Relaxed point defects in Sn2Te5 (C2/m)

Each is one defect in a periodic cell, named by the atoms that it adds and removes. Nearby atoms may have rearranged, and its site needn't be the most stable one. Unless it was free, the lattice is the bulk crystal's, which may come from another functional.

One Te vacancy (Sn14Te34), relaxed in r2SCAN+rVV10:
48
Lattice="-5.4513 0 7.9903 8.9663 0 7.8217 -7.2088 15.0082 0.0843" pbc="T T T"
Sn -7.328 12.669 2.674
Sn -0.233 6.331 2.823
Sn -0.713 1.653 3.087
Te -4.11 4.322 3.388
Te -4.032 8.544 3.472
Te -3.95 12.884 3.461
Te -1.468 4.158 4.513
Te -1.306 12.891 4.55
Te -1.383 8.517 4.569
Sn 1.925 4.231 5.045
Sn -5.189 10.743 5.118
Sn -5.366 14.958 5.103
Sn -5.253 6.43 5.191
Te 3.745 0.017 7.178
Te 3.779 4.311 7.21
Te -3.458 2.196 7.29
Te -3.383 6.436 7.327
Te 3.81 8.626 7.276
Te -3.395 10.715 7.313
Te -10.596 12.913 7.414
Te 1.713 2.141 7.901
Te 1.74 6.457 7.911
Te -5.484 4.289 8.035
Te -5.464 8.568 8.008
Te 1.737 10.805 7.97
Te -5.482 12.851 7.997
Te 6.881 2.199 8.435
Te -0.394 12.922 8.531
Te -0.348 4.331 8.594
Te -7.563 6.458 8.692
Te -0.316 8.628 8.653
Te -7.524 10.715 8.711
Te -7.535 15.005 8.675
Sn 1.496 4.286 10.758
Sn 1.543 8.516 10.799
Sn -5.56 14.988 10.766
Sn -5.647 10.675 10.862
Te -2.343 2.087 11.348
Te -2.266 10.766 11.317
Te 5.563 0.175 11.392
Te -2.329 6.457 11.393
Te 0.37 2.084 12.397
Te 0.398 10.801 12.402
Te 0.321 6.429 12.503
Sn 3.844 2.044 12.781
Sn -3.219 13.122 12.88
Sn -3.469 8.621 13.074
Te 3.476 0.085 15.737

One Te vacancy (Sn14Te34, charge +2), relaxed in r2SCAN+rVV10:
48
Lattice="-5.4513 0 7.9903 8.9663 0 7.8217 -7.2088 15.0082 0.0843" pbc="T T T"
Sn -0.14 2.26 2.886
Sn -0.367 6.39 2.959
Sn -7.348 12.721 3.014
Te -3.75 12.934 3.192
Te -4.186 4.315 3.41
Te -4.12 8.584 3.406
Te -1.569 4.266 4.607
Te -1.517 8.604 4.618
Sn -4.732 15.003 4.833
Te -0.375 0.009 4.887
Sn 1.954 4.105 4.897
Sn -5.172 10.887 4.926
Sn -5.355 6.485 5.141
Te 3.894 0.021 7.143
Te 3.801 4.273 7.097
Te -3.375 10.773 7.186
Te -3.514 2.154 7.336
Te -3.475 6.395 7.289
Te 3.716 8.626 7.269
Te -10.744 12.842 7.451
Te 8.776 0.002 7.881
Te 1.889 2.305 7.938
Te 1.676 6.529 7.898
Te -5.503 8.507 7.941
Te -5.583 4.259 8.011
Te 1.574 10.755 7.994
Te -5.274 12.744 7.992
Te 6.802 2.134 8.649
Te -0.294 4.239 8.593
Te -7.575 6.532 8.703
Te -0.388 8.491 8.71
Te -7.477 10.786 8.665
Te -0.414 12.899 8.779
Sn -5.759 14.983 10.489
Sn 1.498 4.452 10.799
Sn -5.641 10.578 10.823
Sn 1.36 8.57 10.984
Te 4.395 0.006 11.083
Te -2.041 2.114 11.124
Te -2.418 10.678 11.347
Te -2.505 6.439 11.36
Te 0.721 2.102 12.443
Te 0.097 6.382 12.593
Te 0.186 10.744 12.587
Te -6.39 12.879 12.554
Sn 3.704 2.156 12.931
Sn -3.453 12.872 13.002
Sn -3.629 8.574 13.135

One Te vacancy (Sn14Te34, charge -2), relaxed in r2SCAN+rVV10:
48
Lattice="-5.4513 0 7.9903 8.9663 0 7.8217 -7.2088 15.0082 0.0843" pbc="T T T"
Sn -0.229 2.099 2.758
Sn -0.222 6.389 2.823
Sn -7.434 12.911 2.845
Te -4.058 8.547 3.435
Te -4.063 12.868 3.439
Te -4.069 4.237 3.459
Te -1.389 4.236 4.52
Te -1.389 8.549 4.543
Te -1.389 12.864 4.544
Te -1.416 0.001 4.565
Sn 1.964 -0.001 5.076
Sn 1.972 4.31 5.056
Sn -5.23 10.701 5.128
Sn -5.229 6.392 5.157
Te 3.835 -0.001 7.227
Te 3.828 4.282 7.208
Te 3.845 8.531 7.209
Te -3.402 2.138 7.333
Te -3.359 6.472 7.284
Te -3.379 10.727 7.283
Te -10.603 12.858 7.423
Te 1.757 2.164 7.905
Te 1.754 6.499 7.907
Te 1.758 10.884 7.906
Te -5.446 4.121 7.983
Te -5.448 8.505 7.985
Te -5.451 12.841 7.986
Te 6.914 2.146 8.464
Te -0.321 -0.001 8.581
Te -0.316 4.279 8.608
Te -0.332 8.535 8.604
Te -0.292 12.867 8.552
Te -7.537 6.473 8.681
Te -7.522 10.723 8.683
Sn 1.543 0 10.736
Sn 1.536 8.616 10.734
Sn 1.535 4.304 10.764
Sn -5.668 10.701 10.838
Te -2.315 2.143 11.348
Te -2.301 6.457 11.348
Te -2.285 15.002 11.323
Te -2.306 10.769 11.368
Te 0.375 10.773 12.427
Te 0.36 2.141 12.451
Te 0.367 6.46 12.456
Sn 3.738 2.098 13.041
Sn -3.471 8.616 13.066
Sn -3.467 12.904 13.134

One Te vacancy (Sn14Te34, charge -1, atomic moments summing to 0.6 μB), relaxed in r2SCAN+rVV10:
48
Lattice="-5.4513 0 7.9903 8.9663 0 7.8217 -7.2088 15.0082 0.0843" pbc="T T T"
Sn -0.231 6.392 2.773
Sn -0.622 1.846 3.04
Sn -7.74 13.179 3.162
Te -4.105 4.289 3.399
Te -4.063 8.554 3.426
Te -4.351 12.883 3.373
Te -1.45 4.267 4.53
Te -1.396 8.54 4.52
Te -1.281 12.863 4.567
Sn 1.918 4.266 5.029
Sn -5.274 10.72 5.099
Sn -5.46 14.983 5.144
Sn -5.265 6.426 5.17
Te 3.781 4.284 7.183
Te 3.84 8.544 7.2
Te -3.461 15.002 7.232
Te -3.414 2.156 7.298
Te -3.362 6.45 7.273
Te -3.411 10.708 7.272
Te -10.595 12.845 7.434
Te 1.719 2.123 7.897
Te 1.736 6.435 7.897
Te 1.766 10.745 7.89
Te -5.448 4.252 7.958
Te -5.458 8.562 7.979
Te -5.479 12.843 7.978
Te 6.92 2.184 8.39
Te -0.266 12.814 8.532
Te -0.343 4.301 8.586
Te -7.555 6.415 8.639
Te -0.342 8.593 8.576
Te -7.522 10.694 8.69
Te -7.515 14.987 8.71
Sn 1.535 8.588 10.703
Sn 1.482 4.242 10.765
Sn -5.577 14.969 10.843
Sn -5.662 10.745 10.864
Te -2.427 2.077 11.332
Te -2.346 6.444 11.338
Te -2.291 10.748 11.322
Te 5.908 0.111 11.525
Te 0.282 2.074 12.392
Te 0.322 6.445 12.424
Te 0.4 10.74 12.473
Sn 3.931 1.942 12.767
Sn -3.214 13.109 12.876
Sn -3.493 8.63 13.07
Te -3.691 14.992 15.869

One Te vacancy (Sn14Te34, charge +1, atomic moments summing to 0.7 μB), relaxed in r2SCAN+rVV10:
48
Lattice="-5.4513 0 7.9903 8.9663 0 7.8217 -7.2088 15.0082 0.0843" pbc="T T T"
Sn -0.228 2.132 2.966
Sn -0.278 6.433 2.952
Sn -7.451 12.879 3.06
Te -4.096 12.93 3.342
Te -4.14 4.295 3.399
Te -4.103 8.574 3.427
Te -1.323 12.956 4.487
Te -1.502 4.298 4.586
Te -1.483 8.621 4.626
Te -1.049 0.003 4.804
Sn 1.991 4.267 4.942
Sn -5.25 10.753 5.059
Sn 2.142 0.009 5.153
Sn -5.263 6.434 5.157
Te 3.905 4.226 7.094
Te 3.833 8.607 7.2
Te -3.314 10.782 7.189
Te -3.405 2.166 7.269
Te -3.377 6.416 7.293
Te -10.615 12.849 7.355
Te -3.107 15.006 7.4
Te 8.942 0.002 7.831
Te 1.749 6.471 7.89
Te 1.791 10.748 7.941
Te 2.079 2.203 7.959
Te -5.423 4.267 8.036
Te -5.47 8.533 7.982
Te -5.146 12.805 8.058
Te -0.216 4.214 8.531
Te 6.927 2.144 8.569
Te -0.284 8.477 8.598
Te -7.432 10.799 8.626
Te -7.497 6.523 8.709
Te -0.283 12.873 8.659
Sn 1.361 0.008 10.409
Sn 1.531 4.305 10.764
Sn 1.485 8.614 10.825
Sn -5.709 10.705 10.879
Te 4.256 -0.001 11.115
Te -2.3 2.073 11.244
Te -2.291 6.44 11.32
Te -2.414 10.721 11.299
Te 0.464 2.075 12.399
Te 0.335 6.404 12.506
Te 0.231 10.715 12.478
Sn 3.636 2.175 12.964
Sn -3.503 8.554 13.049
Sn -3.592 12.841 13.061

One Te vacancy (Sn14Te34, charge -4), relaxed in r2SCAN+rVV10:
48
Lattice="-5.4513 0 7.9903 8.9663 0 7.8217 -7.2088 15.0082 0.0843" pbc="T T T"
Sn -0.07 6.366 2.788
Sn -0.276 2 2.888
Sn -7.481 13.017 2.973
Te -4.044 4.231 3.435
Te -3.868 8.525 3.399
Te 2.965 2.084 3.483
Te -4.241 12.934 3.58
Te -1.633 0.005 4.423
Te -1.348 4.264 4.518
Te -1.182 8.49 4.504
Te -1.548 12.779 4.679
Sn 2.07 4.421 5.06
Sn -5.101 6.442 5.143
Sn -5.141 10.606 5.167
Sn 1.71 0.007 5.567
Te 4.103 4.555 7.015
Te -3.097 10.451 7.112
Te -3.357 2.093 7.184
Te 3.961 8.682 7.219
Te -3.254 6.33 7.305
Te -10.562 12.919 7.259
Te 3.907 0.003 7.45
Te -5.416 0 7.946
Te 2.033 6.353 7.912
Te 1.792 10.729 7.871
Te -5.424 4.28 7.958
Te -5.179 8.657 8
Te 1.765 1.993 8.118
Te -5.453 13.018 8.192
Te 6.925 2.156 8.441
Te -0.279 12.85 8.527
Te -0.209 4.312 8.566
Te -0.226 8.631 8.608
Te -7.436 6.384 8.695
Te -7.42 10.704 8.655
Sn 0.799 0.001 10.275
Sn 1.684 8.655 10.698
Sn 1.564 4.12 10.773
Sn -5.654 10.888 10.868
Te 3.698 0.001 11.115
Te -2.093 6.497 11.297
Te -2.288 10.786 11.336
Te 0.586 6.521 12.411
Te 0.407 10.759 12.422
Te 0.21 2.237 12.574
Sn 3.503 2.231 13.011
Sn -3.34 8.571 13.045
Sn -3.707 12.779 13.094

One Te vacancy (Sn14Te34, charge -3, atomic moments summing to 0.6 μB), relaxed in r2SCAN+rVV10:
48
Lattice="-5.4513 0 7.9903 8.9663 0 7.8217 -7.2088 15.0082 0.0843" pbc="T T T"
Sn -0.148 6.406 2.849
Sn -0.27 2.049 2.904
Sn -7.441 12.988 2.956
Te -4.082 4.26 3.424
Te -4.02 8.557 3.413
Te 2.951 2.047 3.453
Te -4.183 12.955 3.557
Te -1.506 0.001 4.477
Te -1.395 4.273 4.542
Te -1.345 8.5 4.54
Te -1.469 12.844 4.654
Sn 2.047 4.361 5.094
Sn -5.185 6.426 5.169
Sn -5.174 10.685 5.182
Sn -5.425 14.993 5.619
Te 4.107 4.519 7.033
Te -3.353 2.128 7.194
Te 3.97 8.682 7.171
Te -3.151 10.516 7.163
Te -3.273 6.363 7.285
Te -10.546 12.927 7.268
Te -3.283 15.005 7.563
Te -5.4 0.014 7.945
Te 2.043 6.367 7.873
Te 1.821 10.731 7.865
Te -5.413 4.3 7.979
Te -5.243 8.642 7.993
Te 1.77 2.02 8.106
Te -5.411 12.949 8.203
Te 6.94 2.164 8.457
Te -0.214 4.315 8.528
Te -0.252 12.85 8.531
Te -0.207 8.61 8.55
Te -7.444 6.418 8.687
Te -7.437 10.717 8.684
Sn -6.183 14.993 10.391
Sn 1.545 4.15 10.74
Sn 1.634 8.607 10.694
Sn -5.675 10.799 10.91
Te 3.9 0.015 11.134
Te -2.201 6.458 11.294
Te -2.283 10.76 11.313
Te 0.481 6.494 12.387
Te 0.406 10.745 12.406
Te 0.247 2.148 12.496
Sn 3.521 2.233 13.016
Sn -3.389 8.577 13.043
Sn -3.652 12.78 13.077

One Te vacancy (Sn14Te34), relaxed in HSE06:
48
Lattice="-5.4513 0 7.9903 8.9663 0 7.8217 -7.2088 15.0082 0.0843" pbc="T T T"
Sn -7.319 12.651 2.669
Sn -0.227 6.335 2.827
Sn -0.731 1.66 3.082
Te -4.088 4.308 3.41
Te -4.005 8.546 3.486
Te -3.94 12.88 3.473
Te -1.497 4.159 4.488
Te -1.407 8.52 4.542
Te -1.342 12.901 4.515
Sn 1.916 4.234 5.048
Sn -5.195 10.739 5.114
Sn -5.349 14.95 5.117
Sn -5.253 6.434 5.188
Te 3.713 0.021 7.198
Te 3.73 4.317 7.225
Te -3.501 2.203 7.295
Te -3.425 6.441 7.339
Te 3.768 8.622 7.288
Te -3.444 10.721 7.328
Te -10.651 12.901 7.444
Te 1.713 2.135 7.898
Te 1.74 6.458 7.914
Te -5.487 4.284 8.036
Te -5.459 8.567 8.014
Te 1.738 10.793 7.978
Te -5.482 12.854 7.998
Te 6.918 2.184 8.429
Te -0.339 12.918 8.521
Te -0.298 4.339 8.584
Te -0.274 8.629 8.649
Te -7.519 6.466 8.686
Te -7.48 10.715 8.711
Te -7.493 15.003 8.674
Sn 1.502 4.283 10.763
Sn 1.56 8.513 10.793
Sn -5.545 14.99 10.762
Sn -5.64 10.677 10.867
Te -2.235 10.768 11.34
Te 5.561 0.211 11.391
Te -2.33 2.085 11.379
Te -2.307 6.451 11.411
Te 0.333 2.071 12.363
Te 0.38 10.788 12.367
Te 0.295 6.434 12.47
Sn 3.832 2.038 12.782
Sn -3.204 13.136 12.88
Sn -3.469 8.62 13.069
Te 3.49 0.096 15.741

One Te vacancy (Sn14Te34, charge -2), relaxed in HSE06:
48
Lattice="-5.4513 0 7.9903 8.9663 0 7.8217 -7.2088 15.0082 0.0843" pbc="T T T"
Sn -0.172 6.445 2.766
Te 2.403 2.159 3.229
Sn -0.631 1.793 3.299
Sn -7.928 13.212 3.251
Te -4.004 4.223 3.443
Te -4.033 8.597 3.421
Te -4.122 12.959 3.459
Te -1.415 8.597 4.458
Te -1.479 12.946 4.481
Te -1.351 4.391 4.567
Sn 1.85 4.322 5.044
Sn -5.219 6.382 5.096
Sn -5.284 10.743 5.078
Sn -5.507 14.975 5.187
Te 3.731 0.023 7.148
Te 3.744 4.285 7.182
Te -3.36 6.524 7.221
Te 3.82 8.512 7.21
Te -3.45 10.753 7.24
Te -3.32 2.167 7.381
Te -10.636 12.782 7.384
Te 1.724 2.16 7.917
Te -5.327 4.275 7.921
Te 1.757 6.4 7.93
Te -5.434 8.593 7.934
Te 1.785 10.731 7.918
Te -5.334 0.028 8
Te -5.445 12.931 7.994
Te 7.161 2.207 8.509
Te -0.162 12.855 8.501
Te -0.252 4.305 8.631
Te -7.442 6.405 8.602
Te -0.3 8.561 8.568
Te -7.479 10.714 8.637
Te -0.234 0.008 8.676
Sn 1.518 8.575 10.717
Sn -5.699 10.81 10.819
Sn 1.619 0.134 10.869
Sn 1.553 4.214 10.865
Te -2.29 6.427 11.365
Te -2.365 10.661 11.365
Te -1.498 14.68 11.571
Te 0.315 6.441 12.441
Te 0.245 10.702 12.433
Te 0.488 2.181 12.563
Sn 4.022 1.832 12.848
Sn -3.364 12.962 12.922
Sn -3.523 8.525 13.117

One Te vacancy (Sn14Te34, charge +2), relaxed in HSE06:
48
Lattice="-5.4513 0 7.9903 8.9663 0 7.8217 -7.2088 15.0082 0.0843" pbc="T T T"
Sn -7.261 12.721 2.646
Sn -0.103 6.231 2.822
Sn -0.827 1.629 3.161
Te -4.884 8.552 3.231
Te -4.113 4.335 3.384
Te -3.893 12.852 3.482
Te -1.541 4.174 4.508
Te -1.316 12.893 4.564
Te -0.454 8.558 4.79
Sn 1.92 4.227 5.015
Sn -5.373 14.911 5.088
Sn -5.35 6.342 5.173
Sn -5.275 10.84 5.162
Te 3.689 0.01 7.188
Te 3.737 4.275 7.193
Te 3.719 8.621 7.23
Te -3.544 2.254 7.292
Te -3.468 6.449 7.261
Te -3.422 10.666 7.284
Te -10.61 12.929 7.479
Te -5.464 0.166 7.925
Te 1.698 2.072 7.868
Te 1.754 6.345 7.894
Te -5.485 8.563 8.035
Te 1.733 10.89 7.974
Te -5.47 12.829 8.001
Te -5.552 4.318 8.051
Te 6.912 2.19 8.443
Te -0.334 4.346 8.546
Te -0.353 12.923 8.571
Te -0.198 8.624 8.666
Te -7.483 14.952 8.653
Te -7.546 6.514 8.812
Te -7.455 10.689 8.827
Sn 1.511 4.145 10.671
Sn -5.58 15.001 10.787
Sn -5.489 10.811 10.873
Sn 1.268 8.552 10.982
Te -2.249 10.81 11.242
Te -2.398 2.06 11.328
Te -2.182 6.408 11.278
Te 5.451 0.243 11.372
Te 0.24 2.071 12.343
Te 0.432 10.832 12.475
Te 0.455 6.349 12.573
Sn 3.761 2.089 12.791
Sn -3.099 8.588 12.833
Sn -3.222 13.196 12.958

One Te vacancy (Sn14Te34, charge -1, atomic moments summing to 0.6 μB), relaxed in HSE06:
48
Lattice="-5.4513 0 7.9903 8.9663 0 7.8217 -7.2088 15.0082 0.0843" pbc="T T T"
Sn -0.228 6.402 2.776
Sn -0.633 1.845 3.039
Sn -7.735 13.178 3.16
Te -4.08 4.29 3.426
Te -4.037 8.556 3.443
Te -4.334 12.881 3.419
Te -1.48 4.264 4.503
Te -1.426 8.54 4.499
Te -1.317 12.867 4.52
Sn 1.909 4.267 5.029
Sn -5.294 10.708 5.1
Sn -5.268 6.436 5.168
Sn -5.455 14.983 5.155
Te 3.735 4.285 7.192
Te 3.8 8.535 7.205
Te -3.498 15.007 7.245
Te -3.455 2.165 7.314
Te -3.403 6.458 7.283
Te -3.464 10.706 7.278
Te -10.641 12.841 7.452
Te 1.72 2.115 7.896
Te 1.735 6.434 7.89
Te 1.766 10.745 7.889
Te -5.449 4.249 7.966
Te -5.458 8.565 7.976
Te -5.481 12.846 7.979
Te 6.963 2.177 8.387
Te -0.216 12.822 8.531
Te -0.296 4.302 8.576
Te -7.513 6.429 8.629
Te -0.298 8.589 8.564
Te -7.475 10.692 8.685
Te -7.478 14.991 8.695
Sn 1.544 8.581 10.702
Sn 1.485 4.24 10.767
Sn -5.583 14.966 10.836
Sn -5.655 10.741 10.869
Te -2.263 10.751 11.345
Te -2.388 2.072 11.372
Te -2.314 6.435 11.362
Te 5.919 0.126 11.526
Te 0.257 2.066 12.37
Te 0.302 6.447 12.401
Te 0.367 10.741 12.441
Sn 3.947 1.942 12.77
Sn -3.207 13.116 12.877
Sn -3.495 8.622 13.061
Te -3.681 14.994 15.868

One Te vacancy (Sn14Te34, charge +1, atomic moments summing to 0.6 μB), relaxed in HSE06:
48
Lattice="-5.4513 0 7.9903 8.9663 0 7.8217 -7.2088 15.0082 0.0843" pbc="T T T"
Sn -0.152 2.322 2.584
Sn -7.351 12.678 2.673
Sn -0.229 6.482 2.966
Te -3.798 12.878 3.405
Te -4.043 4.311 3.453
Te -4.069 8.556 3.552
Te -1.413 4.198 4.477
Te -1.093 12.903 4.534
Te -1.48 8.589 4.627
Sn -5.251 15.004 4.834
Sn 2.027 4.136 4.993
Sn -5.179 10.876 5.083
Sn -5.259 6.427 5.233
Te -3.579 15.006 7.152
Te -3.535 2.119 7.333
Te 3.732 4.293 7.256
Te 3.763 8.63 7.343
Te -3.475 10.713 7.346
Te -3.448 6.372 7.425
Te -10.743 12.88 7.426
Te 1.568 15.004 7.809
Te 1.692 2.128 7.875
Te 1.734 6.42 7.949
Te -5.475 8.586 8.03
Te 1.709 10.715 8.03
Te -5.519 12.877 7.959
Te -5.501 4.281 8.107
Te 6.797 2.127 8.414
Te -0.368 -0.001 8.503
Te -0.409 12.873 8.509
Te -0.285 4.32 8.649
Te -0.283 8.578 8.709
Te -7.491 10.685 8.734
Te -7.489 6.424 8.784
Sn -5.573 15.006 10.618
Sn 1.589 4.401 10.774
Sn 1.532 8.515 10.876
Sn -5.613 10.596 10.856
Te -2.048 2.128 11.306
Te -2.278 10.695 11.359
Te -2.252 15.006 11.37
Te -2.311 6.45 11.454
Te 0.65 2.099 12.434
Te 0.351 10.804 12.386
Te 0.276 6.412 12.538
Sn 3.796 2.077 12.854
Sn -3.405 12.929 12.943
Sn -3.495 8.582 13.138

One interstitial H atom (HSn14Te35, charge +1), loosely relaxed in r2SCAN+rVV10:
50
Lattice="-5.4513 0 7.9903 8.9663 0 7.8217 -7.2088 15.0082 0.0843" pbc="T T T"
Sn -0.214 2.153 2.841
Sn -0.242 6.393 2.846
Sn -7.426 12.814 2.954
Te -4.114 4.276 3.394
Te -4.008 8.549 3.418
Te -4.067 12.826 3.507
Te -1.474 4.276 4.515
Te -1.371 8.573 4.548
Te -1.352 12.909 4.471
Te -8.558 15.001 4.651
Sn 1.961 4.241 4.986
Sn 2.008 0.017 5.09
Sn -5.244 6.429 5.12
Sn -5.239 10.61 5.149
Te 3.886 4.311 7.139
Te 3.805 8.583 7.222
Te -3.398 2.139 7.293
Te -3.366 6.394 7.269
Te -3.341 10.717 7.282
Te -3.31 14.998 7.302
Te -10.63 12.81 7.365
Te 2.054 2.358 7.925
Te 1.677 6.521 7.9
Te 1.75 10.733 7.919
Te 1.727 14.991 7.904
Te -5.432 4.26 7.968
Te -5.406 8.521 7.969
Te -5.376 12.764 7.961
Te 6.907 2.131 8.489
Te -0.256 4.267 8.572
Te -0.328 8.53 8.622
Te -7.489 10.688 8.627
Te -0.308 12.858 8.601
Te -7.586 14.983 8.579
Te -7.5 6.451 8.65
H -8.499 13.947 9.611
Sn 1.62 0.026 10.609
Sn 1.517 4.334 10.799
Sn 1.489 8.558 10.831
Sn -5.67 10.709 10.811
Te -2.238 2.103 11.321
Te -2.385 6.433 11.321
Te -2.36 10.7 11.309
Te -2.211 15.003 11.327
Te 0.425 2.099 12.411
Te 0.235 6.411 12.498
Te 0.273 10.71 12.465
Sn 3.743 2.102 12.936
Sn -3.475 12.905 12.994
Sn -3.521 8.587 13.066

One interstitial H atom (HSn14Te35, charge -1), relaxed in r2SCAN+rVV10:
50
Lattice="-5.4513 0 7.9903 8.9663 0 7.8217 -7.2088 15.0082 0.0843" pbc="T T T"
Te 0.016 0.035 0.056
H 0.389 4.293 2.524
Sn -0.143 2.453 3.023
Sn -0.142 6.125 3.031
Sn -7.466 12.908 2.99
Te -4.041 8.6 3.415
Te -4.073 12.877 3.428
Te -4.138 4.288 3.497
Te -1.419 12.889 4.536
Te -1.455 8.616 4.595
Te -8.667 14.975 4.679
Te -1.609 4.287 4.852
Sn 2.019 4.289 5.077
Sn -5.249 10.726 5.111
Sn -5.279 6.484 5.166
Sn -5.255 15.003 5.168
Te 3.884 4.291 7.227
Te 3.85 8.597 7.23
Te -3.352 2.07 7.268
Te -3.351 6.499 7.271
Te -3.389 10.719 7.27
Te -3.357 14.993 7.304
Te -10.608 12.864 7.363
Te -5.411 4.287 7.734
Te 1.81 2.127 7.892
Te 1.807 6.451 7.897
Te 1.756 10.768 7.905
Te -5.427 8.541 8.043
Te -5.442 12.817 7.981
Te -0.3 0.018 8.552
Te 7.025 2.227 8.598
Te -0.276 4.288 8.557
Te -0.304 8.557 8.56
Te -0.311 12.858 8.612
Te -7.514 10.728 8.686
Te -7.385 6.351 8.769
Sn 1.541 4.289 10.741
Sn 1.537 8.599 10.727
Sn -5.667 14.988 10.801
Sn -5.704 10.673 10.885
Te -2.329 10.71 11.343
Te -2.288 14.988 11.321
Te -2.318 2.115 11.365
Te -2.32 6.465 11.372
Te 0.392 2.134 12.435
Te 0.39 6.44 12.441
Te 0.327 10.698 12.45
Sn 3.684 2.098 12.99
Sn -3.497 12.871 13.023
Sn -3.501 8.582 13.087

One interstitial H atom (HSn14Te35, atomic moments summing to 0.6 μB), loosely relaxed in r2SCAN+rVV10:
50
Lattice="-5.4513 0 7.9903 8.9663 0 7.8217 -7.2088 15.0082 0.0843" pbc="T T T"
Sn -0.196 2.147 2.832
Sn -0.219 6.412 2.853
Sn -7.438 12.804 2.927
Te -4.056 4.289 3.389
Te -4.034 8.562 3.421
Te -4.149 12.804 3.546
Te -1.415 4.279 4.528
Te -1.42 12.907 4.481
Te -1.38 8.578 4.55
Te -8.563 15 4.628
Sn 1.976 0.041 5.147
Sn 1.999 4.228 5.117
Sn -5.225 6.419 5.111
Sn -5.272 10.599 5.184
Te 4.018 4.536 7.105
Te 3.823 8.642 7.22
Te -3.383 2.158 7.282
Te -3.355 6.405 7.269
Te -3.349 10.735 7.3
Te -10.633 12.829 7.342
Te -3.324 14.998 7.333
Te 1.939 2.21 7.937
Te 1.805 6.451 7.88
Te 1.713 10.697 7.892
Te 1.747 14.99 7.895
Te -5.428 4.267 7.964
Te -5.407 8.529 7.988
Te -5.385 12.777 7.972
Te 6.91 2.147 8.494
Te -0.235 4.262 8.539
Te -0.321 8.553 8.598
Te -7.497 10.665 8.629
Te -0.318 12.884 8.582
Te -7.671 14.92 8.648
Te -7.492 6.46 8.657
H -8.524 13.727 9.549
Sn 1.562 0.059 10.598
Sn 1.544 4.325 10.747
Sn 1.502 8.553 10.783
Sn -5.694 10.742 10.83
Te 4.978 0.004 11.224
Te -2.373 6.413 11.334
Te -2.358 10.708 11.311
Te -2.257 2.117 11.368
Te 0.42 2.129 12.426
Te 0.288 10.705 12.447
Te 0.276 6.433 12.453
Sn 3.761 2.127 12.917
Sn -3.493 12.901 12.983
Sn -3.507 8.572 13.062

One interstitial P atom (PSn14Te35, charge -3), loosely relaxed in r2SCAN+rVV10:
50
Lattice="-5.4513 0 7.9903 8.9663 0 7.8217 -7.2088 15.0082 0.0843" pbc="T T T"
Sn -0.175 2.026 2.834
Sn -0.156 6.421 2.757
Sn -7.469 12.849 2.804
Te -3.729 12.823 2.886
Te -4.005 8.391 3.288
Te -4.015 4.147 3.738
Te -1.242 8.638 4.474
Te -0.621 4.27 4.65
Sn -4.82 10.81 4.685
Sn -5.189 14.629 4.732
Te -8.659 14.996 4.671
Te -7.699 10.61 4.835
Sn -5.346 6.418 5.058
Sn 2.293 4.14 5.344
Te 3.613 0.067 6.997
Te -3.315 6.416 7.122
Te -3.368 10.873 7.128
Te 3.609 8.691 7.224
Te -3.376 2.067 7.428
Te 1.485 2.055 7.419
Te -10.895 12.855 7.47
Te -5.446 8.603 7.842
Te 1.636 6.325 7.883
Te -5.574 12.796 7.916
Te -5.199 4.279 7.971
Te 4.065 4.615 8.04
Te 1.389 14.929 7.971
Te 1.472 10.511 8.138
Te -7.445 6.557 8.403
Te -0.379 4.266 8.519
Te -7.584 10.55 8.52
Te 6.854 2.338 8.553
Te -0.687 13.095 8.693
Te -0.481 8.557 8.939
Te -7.785 14.659 8.891
P 3.285 3.177 9.869
Sn -5.495 10.684 10.531
Sn 1.602 0.292 10.552
Sn 1.259 4.59 10.854
Te 4.841 0.195 11.228
Te -2.48 2.014 11.175
Sn 1.365 8.034 11.192
Te -2.694 6.706 11.321
Te -2.123 10.834 11.264
Te 0.212 2.199 12.379
Te -5.993 12.974 12.523
Sn -3.171 12.913 12.804
Sn -3.581 8.944 12.951
Sn 3.609 2.135 13.209
Te -0.251 6.626 13.27

One interstitial P atom (PSn14Te35, charge -1), loosely relaxed in r2SCAN+rVV10:
50
Lattice="-5.4513 0 7.9903 8.9663 0 7.8217 -7.2088 15.0082 0.0843" pbc="T T T"
Te -7.132 14.782 0.24
Sn -0.222 2.009 2.672
Sn -0.019 6.276 2.776
Sn -7.658 12.469 3.275
Te -4.107 12.784 3.317
Te -3.958 4.276 3.491
Te -3.803 8.537 3.638
Te -1.416 12.844 4.417
Te -1.278 4.218 4.517
Te -0.501 8.537 4.626
Te -8.602 14.985 4.605
Sn 2.033 4.214 4.916
Sn -5.318 10.658 5.036
Sn -5.212 14.96 5.023
Sn -5.121 6.406 5.231
Te 3.849 0.029 7.122
Te -3.324 10.761 7.134
Te 3.79 4.304 7.159
Te -3.428 2.043 7.338
Te -10.574 12.78 7.253
Te -3.26 6.37 7.382
Te 1.575 6.33 7.683
Te 1.738 2.128 7.85
Te 3.851 8.346 7.797
Te -5.229 8.523 7.937
Te 1.749 10.557 7.865
Te -5.386 12.857 7.859
Te -5.53 4.194 7.979
Te 6.744 2.306 8.488
Te -7.451 10.682 8.454
Te -0.347 4.204 8.571
Te -0.314 8.559 8.575
Te -7.529 14.966 8.564
Te -7.415 6.495 8.677
Te -0.262 12.772 8.676
P 3.411 7.382 10.044
Sn 1.545 0.004 10.628
Sn 1.584 4.405 10.718
Sn -5.661 10.719 10.704
Sn 1.396 8.92 10.875
Te 4.914 0.048 11.216
Te -2.239 2.068 11.219
Te -2.255 6.362 11.209
Te -2.696 10.991 11.18
Te 0.426 2.165 12.357
Te 0.383 6.532 12.455
Sn 3.753 2.188 12.957
Sn -3.05 8.702 12.987
Te -0.237 10.802 13.051
Sn -3.643 13.123 13.092
